Relaxed structures: Pm-3m LaPd3(100) on Ibam Ba2ZnAs2(010)

5 cells of LaPd3(100) on 2 of Ba2ZnAs2(010), with [02-1] along [101]; the film is strained by +4.0% and −1.1% in the plane and −1.2% along its normal. The learned potential PET-MAD placed the film on the substrate, for up to three pairs of terminations. DFT then relaxed up to 6 Å on each side of the interface, with the rest of the substrate held and the rest of the film rigid, and the same atoms of each slab alone.

The interface (32 As, 32 Ba, 15 La, 45 Pd and 16 Zn atoms), relaxed in r2SCAN+rVV10:
140
Lattice="6.543 6.8807 0 -6.543 6.8807 0 0 0 50.4" pbc="T T F"
Ba -0.002 5.43 7.008
Ba -3.271 8.343 7.01
Ba 3.272 8.343 7.01
Ba -0.002 12.31 7.008
As 0 2.061 7.459
As -3.276 4.833 7.459
As 3.267 4.833 7.459
As 0 8.942 7.459
Zn -1.635 3.45 8.906
Zn 1.639 3.448 8.905
Zn -1.635 10.33 8.906
Zn 1.639 10.329 8.905
As 0 4.838 10.292
As -3.271 8.931 10.29
As 3.272 8.931 10.29
As 0 11.719 10.292
Ba 0 1.338 10.747
Ba -3.273 5.554 10.749
Ba 3.27 5.554 10.749
Ba 0 8.219 10.747
Ba 0 4.784 13.693
Ba -3.272 8.978 13.693
Ba 3.272 8.978 13.693
Ba 0 11.664 13.693
As 0 1.385 14.117
As -3.272 5.495 14.117
As 3.271 5.495 14.117
As 0 8.266 14.117
Zn -4.907 6.881 15.562
Zn -1.636 6.881 15.562
Zn 1.636 6.881 15.562
Zn 4.907 6.881 15.562
As 0 5.495 17.008
As -3.272 8.266 17.008
As 3.272 8.266 17.008
As 0 12.376 17.008
Ba 0 2.097 17.431
Ba -3.271 4.784 17.431
Ba 3.272 4.784 17.431
Ba 0 8.978 17.431
Ba 0 5.537 20.412
Ba -3.272 8.224 20.412
Ba 3.272 8.224 20.412
Ba 0 12.418 20.412
As 0 2.055 20.835
As -3.272 4.826 20.835
As 3.272 4.826 20.835
As 0 8.936 20.835
Zn -1.636 3.44 22.28
Zn 1.636 3.44 22.28
Zn -1.636 10.321 22.28
Zn 1.636 10.321 22.28
As 0 4.826 23.726
As -3.271 8.936 23.726
As 3.271 8.936 23.726
As 0 11.706 23.726
Ba 0 1.343 24.149
Ba -3.271 5.537 24.149
Ba 3.271 5.537 24.149
Ba 0 8.224 24.149
Ba -0.011 4.794 27.131
Ba -3.246 8.969 27.099
Ba 3.256 8.975 27.132
Ba 0.03 11.684 27.067
As 0.044 1.41 27.529
As 3.222 5.491 27.497
As -0.005 8.268 27.525
As -3.204 5.507 27.56
Zn 4.893 6.862 28.901
Zn -4.836 6.869 28.962
Zn 1.597 6.877 29.04
Zn -1.592 6.919 29.051
As 0.029 12.372 30.209
As 3.281 8.252 30.342
As -3.248 8.237 30.514
Ba 3.281 4.666 30.711
As -0.035 5.599 30.672
Ba 0.158 9.166 30.743
Ba -0.05 1.89 30.912
Ba -3.23 4.77 30.926
Pd -1.682 7.293 32.384
Pd -0.531 12.661 32.563
Pd 0.916 6.683 32.801
Pd 2.793 8.655 32.815
Pd 1.026 4.059 32.968
Pd -4.007 8.657 32.969
Pd -1.514 3.183 33.243
Pd -1.564 10.078 33.181
Pd 1.313 10.948 33.165
Pd 3.482 5.91 33.323
La -4.78 6.467 34.724
La -0.864 5.284 34.884
La 4.527 7.872 35.022
La 0.486 9.056 34.987
Pd 0.539 2.345 35.122
Pd -2.206 7.903 35.11
Pd -3.446 3.693 35.19
La 3.033 3.753 35.163
Pd -0.811 11.96 35.203
Pd 1.798 6.508 35.386
Pd -2.83 5.816 37.043
Pd -0.108 0.268 37.074
Pd -1.458 3.07 37.109
Pd -0.248 7.183 37.148
Pd -4.103 8.481 37.12
Pd -1.457 9.898 37.145
Pd 1.154 11.303 37.089
Pd 1.071 4.423 37.157
Pd 3.809 5.804 37.185
Pd 2.468 8.575 37.164
Pd 0.487 2.351 39.161
Pd -3.439 3.727 39.161
La 3.1 3.727 39.151
La -0.825 5.103 39.151
La -4.751 6.479 39.151
Pd 1.795 6.479 39.161
Pd -2.131 7.855 39.161
La 4.409 7.855 39.151
La 0.483 9.231 39.151
Pd -0.822 11.984 39.161
Pd -1.473 3.038 41.237
Pd 3.762 5.79 41.237
Pd -0.164 7.167 41.237
Pd -4.09 8.543 41.237
Pd 1.144 11.295 41.237
Pd -0.166 0.288 41.265
Pd 1.142 4.417 41.265
Pd -2.783 5.793 41.265
Pd 2.451 8.545 41.265
Pd -1.475 9.921 41.265
Pd 0.49 2.353 43.033
Pd -3.436 3.729 43.033
Pd 1.798 6.481 43.033
Pd -2.128 7.857 43.033
Pd -0.819 11.986 43.033
La 3.104 3.734 43.415
La -0.821 5.11 43.415
La -4.747 6.486 43.415
La 4.413 7.862 43.415
La 0.487 9.238 43.415

The strained slab of Pm-3m LaPd3(100) alone (15 La and 45 Pd atoms), relaxed in r2SCAN+rVV10:
60
Lattice="6.543 6.8807 0 -6.543 6.8807 0 0 0 24" pbc="T T F"
Pd -1.417 11.039 6.74
Pd -0.966 2.591 6.828
Pd 3.26 6.194 6.791
Pd 6.132 6.72 6.81
Pd 0.623 7.183 6.786
Pd -4.832 8.663 6.785
Pd 1.091 4.468 6.927
Pd -2.013 8.345 6.871
Pd 2.793 9.009 6.872
Pd 1.285 11.333 7.039
La -0.969 5.146 8.603
La 3.17 3.731 8.73
La -4.694 6.62 8.716
La 0.433 9.209 8.724
La 4.409 7.829 8.861
Pd 0.481 2.455 9.128
Pd -3.447 3.764 9.07
Pd 1.768 6.425 9.113
Pd -0.73 12.037 9.134
Pd -2.129 7.834 9.395
Pd -0.136 0.317 10.994
Pd -1.485 3.082 10.992
Pd 1.129 4.446 10.971
Pd -2.785 5.721 10.99
Pd 3.767 5.794 11.006
Pd -0.101 7.13 11.026
Pd -4.147 8.617 11.032
Pd 2.441 8.561 10.991
Pd -1.445 10.008 11.011
Pd 1.174 11.311 10.996
Pd 0.5 2.369 13.014
Pd -3.426 3.745 13.014
La 3.114 3.745 13.004
La -0.812 5.121 13.004
La -4.738 6.497 13.004
Pd 1.808 6.497 13.014
Pd -2.117 7.874 13.014
La 4.422 7.873 13.004
La 0.496 9.249 13.004
Pd -0.809 12.002 13.014
Pd -0.153 0.306 15.118
Pd -1.459 3.057 15.09
Pd 1.156 4.435 15.118
Pd -2.77 5.811 15.118
Pd 3.775 5.809 15.09
Pd -0.151 7.185 15.09
Pd -4.077 8.561 15.09
Pd 2.464 8.563 15.118
Pd -1.461 9.939 15.118
Pd 1.158 11.313 15.09
Pd 0.503 2.371 16.886
Pd -3.423 3.748 16.886
Pd 1.812 6.5 16.886
Pd -2.114 7.876 16.886
Pd -0.806 12.004 16.886
La 3.118 3.752 17.268
La -0.808 5.128 17.268
La -4.734 6.505 17.268
La 4.426 7.881 17.268
La 0.501 9.257 17.268

The interface (32 As, 32 Ba, 15 La, 45 Pd and 16 Zn atoms), relaxed in r2SCAN+rVV10:
140
Lattice="6.543 6.8807 0 -6.543 6.8807 0 0 0 50.4" pbc="T T F"
Ba -0.002 5.43 6.817
Ba -3.271 8.343 6.819
Ba 3.272 8.343 6.819
Ba -0.002 12.31 6.817
As 0 2.061 7.268
As -3.276 4.833 7.268
As 3.267 4.833 7.268
As 0 8.942 7.268
Zn -1.635 3.45 8.715
Zn 1.639 3.448 8.713
Zn -1.635 10.33 8.715
Zn 1.639 10.329 8.713
As 0 4.838 10.101
As -3.271 8.931 10.099
As 3.272 8.931 10.099
As 0 11.719 10.101
Ba 0 1.338 10.556
Ba -3.273 5.554 10.558
Ba 3.27 5.554 10.558
Ba 0 8.219 10.556
Ba 0 4.784 13.502
Ba -3.272 8.978 13.502
Ba 3.272 8.978 13.502
Ba 0 11.664 13.502
As 0 1.385 13.926
As -3.272 5.495 13.926
As 3.271 5.495 13.926
As 0 8.266 13.926
Zn -4.907 6.881 15.371
Zn -1.636 6.881 15.371
Zn 1.636 6.881 15.371
Zn 4.907 6.881 15.371
As 0 5.495 16.817
As -3.272 8.266 16.817
As 3.272 8.266 16.817
As 0 12.376 16.817
Ba 0 2.097 17.24
Ba -3.271 4.784 17.24
Ba 3.272 4.784 17.24
Ba 0 8.978 17.24
Ba 0 5.537 20.221
Ba -3.272 8.224 20.221
Ba 3.272 8.224 20.221
Ba 0 12.418 20.221
As 0 2.055 20.644
As -3.272 4.826 20.644
As 3.272 4.826 20.644
As 0 8.936 20.644
Zn -1.636 3.44 22.089
Zn 1.636 3.44 22.089
Zn -1.636 10.321 22.089
Zn 1.636 10.321 22.089
As 0 4.826 23.535
As -3.271 8.936 23.535
As 3.271 8.936 23.535
As 0 11.706 23.535
Ba 0 1.343 23.958
Ba -3.271 5.537 23.958
Ba 3.271 5.537 23.958
Ba 0 8.224 23.958
Ba -0.028 4.839 26.927
Ba -3.238 8.921 26.927
Ba 3.237 8.949 26.89
Ba 0.04 11.691 26.889
As 0.046 1.432 27.312
As 3.232 5.446 27.313
As -3.227 5.542 27.405
As -0.037 8.218 27.406
Zn 4.91 6.88 28.659
Zn 1.624 6.804 28.853
Zn -4.888 6.955 28.851
Zn -1.633 6.881 29.111
As 3.291 8.194 30.105
As -0.012 12.446 30.105
Ba -3.472 4.633 30.481
Ba 0.207 9.129 30.48
Ba -0.146 2.124 30.578
Ba 3.425 4.754 30.578
As 0.043 5.574 30.734
As -3.307 8.185 30.736
Pd 0.418 6.267 33.272
Pd -3.661 7.474 33.273
La 3.026 7.726 33.263
La 0.27 12.904 33.263
La 1.651 3.429 33.511
La -2.162 4.822 33.538
La -1.08 8.923 33.542
Pd 1.649 10.315 33.59
Pd -0.906 2.075 33.799
Pd 4.205 4.79 33.795
Pd -4.236 5.543 35.429
Pd 0.993 8.202 35.43
Pd 1.099 1.272 35.453
Pd -0.289 4.225 35.524
Pd 2.203 5.593 35.452
Pd -1.622 6.873 35.459
Pd 4.921 6.872 35.492
Pd -2.953 9.523 35.526
Pd 3.573 9.66 35.527
Pd -0.275 10.969 35.527
Pd -0.955 2.065 37.51
Pd 4.255 4.801 37.512
La 1.65 3.434 37.595
La -2.301 4.816 37.605
Pd 0.332 6.191 37.575
Pd -3.574 7.555 37.575
La 2.961 7.558 37.572
La -0.941 8.931 37.606
Pd 1.65 10.314 37.559
La 0.34 13.069 37.573
Pd 0.996 1.369 39.589
Pd -0.313 4.12 39.589
Pd -4.238 5.496 39.589
Pd 2.305 5.498 39.589
Pd -1.621 6.874 39.589
Pd 4.922 6.872 39.589
Pd 0.996 8.248 39.589
Pd -2.93 9.625 39.589
Pd 3.613 9.626 39.589
Pd -0.312 11.002 39.589
Pd -0.968 2.057 41.61
Pd 4.266 4.809 41.61
Pd 0.34 6.186 41.61
Pd -3.586 7.562 41.61
Pd 1.649 10.314 41.61
La 1.652 3.435 41.724
La -2.273 4.811 41.724
La 2.961 7.564 41.724
La -0.965 8.94 41.724
La 0.344 13.068 41.724
Pd 0.991 1.372 43.59
Pd -0.316 4.117 43.607
Pd -4.242 5.493 43.607
Pd 2.3 5.5 43.59
Pd -1.626 6.877 43.59
Pd 4.918 6.869 43.607
Pd 0.993 8.245 43.607
Pd -2.933 9.621 43.607
Pd 3.609 9.629 43.59
Pd -0.317 11.005 43.59

The strained slab of Pm-3m LaPd3(100) alone (15 La and 45 Pd atoms), relaxed in r2SCAN+rVV10:
60
Lattice="6.543 6.8807 0 -6.543 6.8807 0 0 0 24" pbc="T T F"
La 1.653 3.437 6.893
La -2.273 4.813 6.893
La 2.962 7.565 6.893
La -0.964 8.942 6.893
La 0.345 13.07 6.893
Pd -0.963 2.059 7.247
Pd 4.271 4.811 7.247
Pd 0.346 6.187 7.247
Pd -3.58 7.563 7.247
Pd 1.654 10.316 7.247
Pd 1 1.371 9.045
Pd -0.309 4.123 9.021
Pd -4.235 5.499 9.021
Pd 2.308 5.499 9.045
Pd -1.617 6.875 9.045
Pd 4.925 6.875 9.021
Pd 0.999 8.251 9.021
Pd -2.926 9.627 9.021
Pd 3.617 9.627 9.045
Pd -0.309 11.003 9.045
Pd -0.963 2.058 11.094
La 1.654 3.435 11.128
La -2.272 4.811 11.128
Pd 4.271 4.811 11.094
Pd 0.345 6.187 11.094
Pd -3.58 7.563 11.094
La 2.963 7.563 11.128
La -0.963 8.939 11.128
Pd 1.654 10.315 11.094
La 0.345 13.068 11.128
Pd 1 1.371 13.132
Pd -0.309 4.122 13.133
Pd -4.235 5.498 13.133
Pd 2.308 5.499 13.132
Pd -1.617 6.876 13.132
Pd 4.925 6.874 13.133
Pd 1 8.25 13.133
Pd -2.926 9.626 13.133
Pd 3.617 9.628 13.132
Pd -0.309 11.004 13.132
Pd -0.965 2.059 15.153
Pd 4.27 4.811 15.153
Pd 0.344 6.187 15.153
Pd -3.582 7.564 15.153
Pd 1.653 10.316 15.153
La 1.656 3.437 15.267
La -2.27 4.813 15.267
La 2.965 7.566 15.267
La -0.961 8.942 15.267
La 0.347 13.07 15.267
Pd 0.995 1.374 17.133
Pd 2.304 5.502 17.133
Pd -1.622 6.878 17.133
Pd 3.612 9.631 17.133
Pd -0.314 11.007 17.133
Pd -0.312 4.119 17.15
Pd -4.238 5.495 17.15
Pd 4.922 6.871 17.15
Pd 0.996 8.247 17.15
Pd -2.929 9.623 17.15
